Relaxed structures: Pnma YAlO3(001) on Pnma GeSe(001)

2 cells of YAlO3(001) on 2 of GeSe(001), with [010] along [010]; the film is strained by +2.9% and +2.7% in the plane and −1.8% along its normal. The learned potential PET-MAD placed the film on the substrate, for up to three pairs of terminations. DFT then relaxed up to 6 Å on each side of the interface, with the rest of the substrate held and the rest of the film rigid, and the same atoms of each slab alone.

The strained slab of Pnma YAlO3(001) alone (28 Al, 84 O and 28 Y atoms), relaxed in r2SCAN+rVV10:
140
Lattice="7.5709 0 0 0 10.9043 0 0 0 30.24" pbc="T T F"
O 3.001 1.021 6.66
O 6.468 1.021 6.66
O 3.002 6.475 6.66
O 6.468 6.475 6.66
O 0.95 2.609 7.292
O 0.949 8.066 7.289
Y 4.735 5.342 7.409
Y 4.735 10.794 7.411
Y 0.949 0.329 7.458
Y 0.95 5.785 7.464
Al 2.819 2.561 7.623
Al 6.651 2.561 7.624
Al 2.818 8.014 7.623
Al 6.652 8.014 7.623
O 4.735 2.955 7.742
O 4.735 8.408 7.744
O 2.542 4.312 8.455
O 6.927 4.312 8.456
O 2.543 9.764 8.456
O 6.927 9.764 8.456
O 2.564 1.622 9.162
O 6.907 1.621 9.162
O 2.559 7.073 9.16
O 6.91 7.073 9.16
O 4.735 0.141 9.605
O 4.735 5.596 9.603
Y 0.95 3.063 9.92
Y 0.95 8.517 9.921
Al 2.847 5.43 10.044
Al 6.622 5.43 10.045
Al 2.847 10.882 10.044
Al 6.622 10.883 10.045
Y 4.735 2.388 10.159
Y 4.735 7.841 10.159
O 0.949 5.284 10.447
O 0.949 10.738 10.448
O 3.192 3.829 11.062
O 6.277 3.829 11.064
O 3.192 9.281 11.062
O 6.278 9.281 11.064
O 3.201 1.078 11.586
O 6.267 1.079 11.586
O 3.201 6.531 11.585
O 6.266 6.532 11.585
O 0.952 2.573 12.153
O 0.952 8.025 12.153
Y 4.733 5.107 12.492
Y 4.733 10.559 12.492
Al 2.842 2.707 12.583
Al 6.627 2.707 12.584
Al 2.842 8.159 12.583
Al 6.627 8.159 12.584
Y 0.95 0.309 12.677
Y 0.95 5.761 12.677
O 4.732 2.841 13.014
O 4.732 8.294 13.014
O 2.494 4.322 13.613
O 6.974 4.317 13.617
O 2.494 9.775 13.613
O 6.974 9.769 13.617
O 2.495 1.597 14.093
O 6.973 1.591 14.089
O 2.495 7.049 14.093
O 6.973 7.043 14.089
O 4.732 0.112 14.692
O 4.732 5.564 14.692
Y 0.952 3.035 15.029
Y 0.952 8.487 15.029
Al 2.841 5.434 15.123
Al 6.627 5.433 15.123
Al 2.841 10.886 15.123
Al 6.627 10.885 15.123
Y 4.734 2.38 15.213
Y 4.734 7.832 15.213
O 0.953 5.3 15.552
O 0.953 10.752 15.552
O 3.188 3.817 16.151
O 6.28 3.824 16.154
O 3.188 9.269 16.151
O 6.28 9.276 16.154
O 3.188 1.092 16.629
O 6.279 1.098 16.627
O 3.188 6.544 16.629
O 6.279 6.551 16.627
O 0.952 2.573 17.229
O 0.952 8.025 17.229
Y 4.733 5.107 17.567
Y 4.733 10.559 17.567
Al 2.842 2.707 17.658
Al 6.627 2.707 17.66
Al 2.842 8.159 17.658
Al 6.627 8.159 17.66
Y 0.95 0.309 17.753
Y 0.95 5.761 17.753
O 4.732 2.841 18.089
O 4.732 8.294 18.089
O 2.484 4.336 18.651
O 6.986 4.335 18.652
O 2.484 9.788 18.651
O 6.986 9.787 18.652
O 2.486 1.583 19.172
O 6.982 1.583 19.17
O 2.486 7.036 19.172
O 6.982 7.035 19.17
O 4.734 0.132 19.786
O 4.734 5.584 19.786
Y 0.949 3.017 20.096
Y 0.949 8.469 20.096
Al 2.838 5.435 20.199
Al 6.631 5.434 20.198
Al 2.838 10.887 20.199
Al 6.631 10.887 20.198
Y 4.733 2.353 20.329
Y 4.733 7.805 20.329
O 0.95 5.267 20.632
O 0.95 10.719 20.632
O 3.125 3.794 21.087
O 6.342 3.794 21.088
O 3.125 9.246 21.087
O 6.342 9.246 21.088
O 3.138 1.101 21.78
O 6.329 1.102 21.777
O 3.138 6.553 21.78
O 6.329 6.554 21.777
O 0.948 2.457 22.509
O 0.948 7.909 22.509
Al 2.87 2.845 22.627
Al 6.601 2.846 22.627
Al 2.87 8.298 22.627
Al 6.601 8.298 22.627
Y 0.95 0.066 22.829
Y 4.736 5.082 22.773
Y 0.95 5.518 22.829
Y 4.736 10.534 22.773
O 4.735 2.795 22.955
O 4.735 8.247 22.955
O 2.687 4.397 23.588
O 6.785 4.398 23.588
O 2.687 9.849 23.588
O 6.785 9.85 23.588

The interface (28 Al, 40 Ge, 84 O, 40 Se and 28 Y atoms), relaxed in r2SCAN+rVV10:
220
Lattice="7.5709 0 0 0 10.9043 0 0 0 56" pbc="T T F"
Ge 2.84 0.512 7.104
Ge 6.625 0.512 7.104
Se 2.836 9.196 8.385
Se 6.622 9.196 8.385
Se 0.948 1.534 8.464
Se 4.733 1.534 8.464
Ge 0.944 4.102 8.929
Ge 4.729 4.102 8.929
Ge 0.943 9.579 10.064
Ge 4.728 9.579 10.064
Se 2.836 3.809 10.598
Se 6.622 3.809 10.598
Se 0.948 7.088 10.679
Se 4.733 7.088 10.679
Ge 2.839 1.29 11.25
Ge 6.625 1.29 11.25
Ge 2.841 6.818 12.375
Ge 6.627 6.818 12.375
Se 0.946 1.612 12.936
Se 4.732 1.612 12.936
Se 2.839 9.292 13.039
Se 6.625 9.292 13.039
Ge 0.946 4.108 13.519
Ge 4.732 4.108 13.519
Ge 0.946 9.56 14.742
Ge 4.732 9.56 14.742
Se 2.839 3.84 15.222
Se 6.625 3.84 15.222
Se 0.946 7.064 15.325
Se 4.732 7.064 15.325
Ge 2.839 1.344 15.805
Ge 6.625 1.344 15.805
Ge 2.839 6.796 17.027
Ge 6.625 6.796 17.027
Se 0.946 1.612 17.507
Se 4.732 1.612 17.507
Se 2.839 9.292 17.61
Se 6.625 9.292 17.61
Ge 0.946 4.108 18.09
Ge 4.732 4.108 18.09
Ge 0.946 9.56 19.313
Ge 4.732 9.56 19.313
Se 2.839 3.84 19.793
Se 6.625 3.84 19.793
Se 0.946 7.064 19.896
Se 4.732 7.064 19.896
Ge 2.839 1.344 20.376
Ge 6.625 1.344 20.376
Ge 2.839 6.796 21.599
Ge 6.625 6.796 21.599
Se 0.946 1.612 22.078
Se 4.732 1.612 22.078
Se 2.839 9.292 22.182
Se 6.625 9.292 22.182
Ge 0.946 4.108 22.661
Ge 4.732 4.108 22.661
Ge 0.946 9.56 23.884
Ge 4.732 9.56 23.884
Se 2.839 3.84 24.364
Se 6.625 3.84 24.364
Se 0.951 7.069 24.467
Se 4.746 7.068 24.491
Ge 2.848 1.339 24.959
Ge 6.619 1.334 24.991
Ge 2.837 6.731 26.147
Ge 6.649 6.722 26.171
Se 0.967 1.609 26.672
Se 4.717 1.592 26.684
Se 2.867 9.282 26.811
Se 6.63 9.277 26.88
Ge 0.809 4.122 27.232
Ge 4.855 4.078 27.24
Ge 0.996 9.756 28.453
Ge 4.708 9.549 28.567
Se 2.804 3.705 28.797
Se 6.637 3.673 28.942
Se 4.77 6.954 28.894
Se 1.053 7.08 29.087
Ge 2.906 5.765 30.105
Ge 6.677 6.494 30.455
O 6.567 8.145 31.379
O 6.599 1.359 31.515
O 3.086 3.182 31.747
O 3.066 8.848 31.709
Y 1.006 2.264 32.27
O 0.919 4.6 32.287
O 1.047 10.484 32.255
Y 4.76 2.088 32.536
Y 4.623 7.577 32.47
Y 0.996 8.185 32.531
Al 2.825 4.762 32.622
Al 6.788 10.798 32.624
Al 2.92 10.331 32.72
O 4.908 5.12 32.85
Al 6.792 5.096 32.772
O 4.841 10.651 32.901
O 2.658 1.147 33.529
O 2.586 6.577 33.483
O 7.169 6.613 33.656
O 7.209 1.165 33.86
O 7.036 9.358 33.996
O 6.904 3.882 34.13
O 2.618 9.353 34.221
O 2.73 3.956 34.258
O 4.838 2.373 34.746
O 4.829 7.876 34.654
Y 1.084 5.314 35.05
Al 6.748 7.735 35.105
Y 1.054 10.8 35.08
Al 2.947 2.299 35.156
Al 6.771 2.31 35.186
Y 4.83 4.663 35.212
Al 2.933 7.731 35.151
Y 4.869 10.151 35.224
O 1.11 2.185 35.623
O 1.071 7.591 35.575
O 3.293 0.655 36.155
O 6.393 0.671 36.22
O 3.295 6.133 36.153
O 6.381 6.132 36.166
O 6.397 8.86 36.608
O 3.331 3.391 36.698
O 6.407 3.4 36.673
O 3.325 8.834 36.673
O 1.073 4.876 37.259
O 1.073 10.328 37.259
Y 4.853 1.958 37.597
Y 4.853 7.41 37.597
Al 2.962 5.01 37.688
Al 6.747 5.01 37.689
Al 2.962 10.462 37.688
Al 6.747 10.462 37.689
Y 1.07 2.612 37.782
Y 1.07 8.064 37.782
O 4.852 5.144 38.119
O 4.852 10.597 38.119
O 2.615 1.173 38.718
O 7.095 1.168 38.722
O 2.615 6.625 38.718
O 7.095 6.62 38.722
O 2.615 3.9 39.198
O 7.094 3.894 39.194
O 7.094 9.346 39.194
O 2.615 9.352 39.198
O 4.852 2.415 39.797
O 4.852 7.868 39.797
Y 1.072 5.338 40.134
Y 1.072 10.79 40.134
Al 2.961 2.285 40.228
Al 6.747 2.284 40.228
Al 2.961 7.737 40.228
Al 6.747 7.736 40.228
Y 4.854 4.683 40.318
Y 4.854 10.135 40.318
O 1.073 2.151 40.657
O 1.073 7.603 40.657
O 3.308 0.668 41.256
O 6.401 0.675 41.26
O 3.308 6.12 41.256
O 6.401 6.127 41.26
O 3.309 3.395 41.734
O 6.399 3.401 41.732
O 3.309 8.847 41.734
O 6.399 8.854 41.732
O 1.073 4.876 42.334
O 1.073 10.328 42.334
Y 4.853 1.958 42.672
Y 4.853 7.41 42.672
Al 2.962 5.01 42.764
Al 6.747 5.01 42.765
Al 2.962 10.462 42.764
Al 6.747 10.462 42.765
Y 1.07 2.612 42.858
Y 1.07 8.064 42.858
O 4.852 5.144 43.194
O 4.852 10.597 43.194
O 2.592 1.16 43.784
O 7.091 1.167 43.805
O 2.592 6.613 43.784
O 7.091 6.619 43.805
O 7.125 3.885 44.237
O 7.125 9.338 44.237
O 2.608 3.902 44.344
O 2.608 9.354 44.344
O 4.787 2.43 44.824
O 4.787 7.882 44.824
Al 2.976 2.239 45.266
Al 6.719 2.272 45.286
Y 1.029 5.302 45.348
Al 2.976 7.691 45.266
Al 6.719 7.724 45.286
Y 1.029 10.754 45.348
Y 4.88 4.74 45.383
Y 4.88 10.192 45.383
O 1.122 2.152 45.802
O 1.122 7.604 45.802
O 3.298 0.658 46.312
O 3.298 6.111 46.312
O 6.44 0.771 46.371
O 6.44 6.223 46.371
O 6.245 3.455 46.577
O 6.245 8.907 46.577
O 3.322 3.458 47.177
O 3.322 8.91 47.177
O 0.965 4.832 47.668
O 0.965 10.284 47.668
Al 6.74 4.479 47.938
Al 3.244 5.17 47.889
Al 6.74 9.931 47.938
Al 3.244 10.622 47.889
Y 5.09 1.968 47.97
Y 1.365 2.393 48.009
Y 5.09 7.42 47.97
Y 1.365 7.846 48.009
O 5.099 5.158 48.331
O 5.099 10.611 48.331
O 2.95 1.174 48.865
O 6.94 2.914 48.901
O 2.95 6.626 48.865
O 6.94 8.366 48.901

The strained slab of Pnma YAlO3(001) alone (28 Al, 84 O and 28 Y atoms), relaxed in r2SCAN+rVV10:
140
Lattice="7.5709 0 0 0 10.9043 0 0 0 30.72" pbc="T T F"
O 6.481 0.972 6.598
O 3.038 3.013 6.852
O 6.503 8.611 6.897
O 3.082 8.759 6.963
Y 0.9 1.812 7.307
O 0.657 4.219 7.28
O 1.064 10.408 7.503
Y 4.681 7.437 7.603
Al 6.595 10.299 7.559
Y 4.778 1.925 7.74
Al 2.454 4.463 7.69
Y 1.017 8.091 7.714
O 5.148 5.109 7.886
O 2.496 6.241 8.037
Al 2.922 10.22 7.99
Al 6.869 4.963 8.116
O 4.761 10.573 8.186
O 2.627 1.071 8.775
O 7.264 6.571 8.833
O 7.142 1.308 8.989
O 2.676 3.917 9.406
O 7.012 9.35 9.36
O 2.533 9.271 9.474
O 6.958 4.01 9.592
O 4.762 7.813 9.82
O 4.831 2.414 9.92
Y 0.955 10.83 10.231
Al 6.765 7.713 10.327
Al 2.932 2.271 10.351
Al 6.794 2.353 10.414
Y 4.812 4.669 10.361
Y 1.14 5.29 10.353
Y 4.927 10.16 10.444
Al 2.958 7.837 10.51
O 1.117 7.533 10.798
O 1.113 2.166 10.877
O 3.28 6.144 11.33
O 3.341 0.661 11.388
O 6.414 0.659 11.425
O 6.37 6.147 11.392
O 3.328 3.424 11.887
O 3.351 8.85 11.947
O 6.391 8.823 11.859
O 6.398 3.37 11.956
O 1.076 4.873 12.493
O 1.076 10.325 12.493
Y 4.857 1.955 12.832
Y 4.857 7.407 12.832
Al 2.966 5.007 12.923
Al 6.751 5.007 12.924
Al 2.966 10.459 12.923
Al 6.751 10.459 12.924
Y 1.074 2.609 13.017
Y 1.074 8.061 13.017
O 4.856 5.142 13.354
O 4.856 10.594 13.354
O 2.619 1.171 13.953
O 7.099 1.165 13.957
O 2.619 6.623 13.953
O 7.099 6.617 13.957
O 2.619 3.897 14.433
O 7.098 3.891 14.429
O 2.619 9.35 14.433
O 7.098 9.343 14.429
O 4.856 2.413 15.032
O 4.856 7.865 15.032
Y 1.076 5.335 15.369
Y 1.076 10.787 15.369
Al 2.965 2.282 15.463
Al 6.751 2.281 15.463
Al 2.965 7.734 15.463
Al 6.751 7.733 15.463
Y 4.858 4.68 15.553
Y 4.858 10.132 15.553
O 1.077 2.148 15.892
O 1.077 7.601 15.892
O 3.312 0.665 16.491
O 6.405 0.672 16.494
O 3.312 6.117 16.491
O 6.405 6.124 16.494
O 3.313 3.392 16.969
O 6.403 3.399 16.967
O 3.313 8.844 16.969
O 6.403 8.851 16.967
O 1.076 4.873 17.569
O 1.076 10.325 17.569
Y 4.857 1.955 17.907
Y 4.857 7.407 17.907
Al 2.966 5.007 17.998
Al 6.751 5.007 18
Al 2.966 10.459 17.998
Al 6.751 10.459 18
Y 1.074 2.609 18.093
Y 1.074 8.061 18.093
O 4.856 5.142 18.429
O 4.856 10.594 18.429
O 2.596 1.157 19.019
O 7.095 1.164 19.04
O 2.596 6.61 19.019
O 7.095 6.616 19.04
O 7.129 3.883 19.472
O 7.129 9.335 19.472
O 2.612 3.899 19.579
O 2.612 9.351 19.579
O 4.791 2.427 20.059
O 4.791 7.879 20.059
Al 2.98 2.236 20.501
Al 6.723 2.269 20.521
Al 2.98 7.688 20.501
Al 6.723 7.721 20.521
Y 4.884 4.737 20.618
Y 1.033 5.299 20.583
Y 4.884 10.189 20.618
Y 1.033 10.751 20.583
O 1.126 2.149 21.037
O 1.126 7.601 21.037
O 3.302 0.656 21.547
O 3.302 6.108 21.547
O 6.444 0.768 21.606
O 6.444 6.22 21.606
O 6.249 3.452 21.812
O 6.249 8.905 21.812
O 3.326 3.455 22.412
O 3.326 8.907 22.412
O 0.969 4.829 22.903
O 0.969 10.281 22.903
Al 3.248 5.168 23.124
Al 3.248 10.62 23.124
Y 5.094 1.965 23.205
Y 1.369 2.391 23.244
Al 6.744 4.476 23.173
Y 5.094 7.417 23.205
Y 1.369 7.843 23.244
Al 6.744 9.929 23.173
O 5.103 5.156 23.566
O 5.103 10.608 23.566
O 2.954 1.171 24.1
O 6.944 2.911 24.136
O 2.954 6.623 24.1
O 6.944 8.363 24.136
